Relaxed surfaces of Sr3MnTiO7 (Cmcm)

Miller indices refer to the conventional cell with roughly a = 5.5 Å, b = 20.1 Å, c = 5.5 Å. A slab's termination, or an adsorbate's site, needn't be the most stable one. Unless it was free, the lattice is the bulk crystal's, which may come from another functional.

A (010) slab (8 Mn, 56 O, 24 Sr and 8 Ti atoms), relaxed in r2SCAN:
96
Lattice="7.6824 0 0 -0.0008 7.6824 0 0 0 33.3071" pbc="T T F"
O 2.88 0.961 7.739
O 6.722 0.96 7.709
O 2.88 4.801 7.709
O 6.721 4.802 7.739
Sr 0.96 2.881 7.905
Sr 4.801 2.881 7.906
Sr 0.959 6.723 7.906
Sr 4.801 6.722 7.905
O 0.99 0.96 9.65
Mn 2.881 0.96 9.626
O 4.772 0.96 9.65
Ti 6.722 0.96 9.623
O 2.88 2.851 9.649
O 6.722 2.91 9.649
O 0.93 4.801 9.65
Ti 2.88 4.802 9.623
O 4.831 4.801 9.65
Mn 6.722 4.802 9.626
O 6.721 6.692 9.649
O 2.88 6.752 9.649
O 2.881 0.96 11.569
O 6.722 0.96 11.629
Sr 0.96 2.881 11.61
Sr 4.801 2.881 11.612
O 2.88 4.801 11.629
O 6.722 4.801 11.569
Sr 0.96 6.722 11.612
Sr 4.801 6.722 11.61
O 0.931 0.959 13.534
O 4.83 0.961 13.534
O 2.882 2.91 13.534
O 6.721 2.852 13.534
O 0.989 4.803 13.534
O 4.772 4.8 13.534
O 2.879 6.693 13.534
O 6.722 6.751 13.534
Ti 2.881 0.96 13.551
Mn 6.722 0.96 13.556
Mn 2.88 4.801 13.556
Ti 6.722 4.801 13.551
Sr 0.96 2.881 15.314
Sr 4.801 2.881 15.328
Sr 0.96 6.722 15.328
Sr 4.801 6.722 15.314
O 2.881 0.96 15.502
O 6.722 0.96 15.472
O 2.88 4.801 15.472
O 6.722 4.801 15.502
O 0.96 2.881 17.805
O 4.801 2.881 17.835
O 0.96 6.722 17.835
O 4.801 6.722 17.805
Sr 2.881 0.96 17.993
Sr 6.722 0.96 17.979
Sr 2.88 4.801 17.979
Sr 6.722 4.801 17.993
O 0.959 0.931 19.773
O 4.802 0.989 19.773
Ti 0.96 2.881 19.756
O 2.91 2.882 19.773
Mn 4.801 2.881 19.751
O 6.693 2.88 19.773
O 0.961 4.83 19.773
O 4.8 4.773 19.773
Mn 0.96 6.722 19.751
O 2.851 6.721 19.773
Ti 4.801 6.722 19.756
O 6.75 6.723 19.773
Sr 2.881 0.96 21.697
Sr 6.722 0.96 21.695
O 0.96 2.881 21.738
O 4.801 2.881 21.678
Sr 2.88 4.801 21.695
Sr 6.722 4.802 21.697
O 0.96 6.722 21.678
O 4.801 6.722 21.738
O 4.801 0.931 23.658
O 0.96 0.99 23.658
Mn 0.96 2.881 23.682
O 2.851 2.881 23.657
Ti 4.801 2.881 23.685
O 6.751 2.881 23.657
O 0.96 4.772 23.658
O 4.801 4.831 23.658
Ti 0.96 6.722 23.685
O 2.91 6.722 23.657
Mn 4.801 6.722 23.682
O 6.692 6.722 23.657
Sr 2.881 0.96 25.402
Sr 6.722 0.96 25.401
Sr 2.881 4.801 25.401
Sr 6.722 4.801 25.402
O 0.961 2.88 25.568
O 4.801 2.881 25.598
O 0.96 6.722 25.598
O 4.801 6.721 25.568
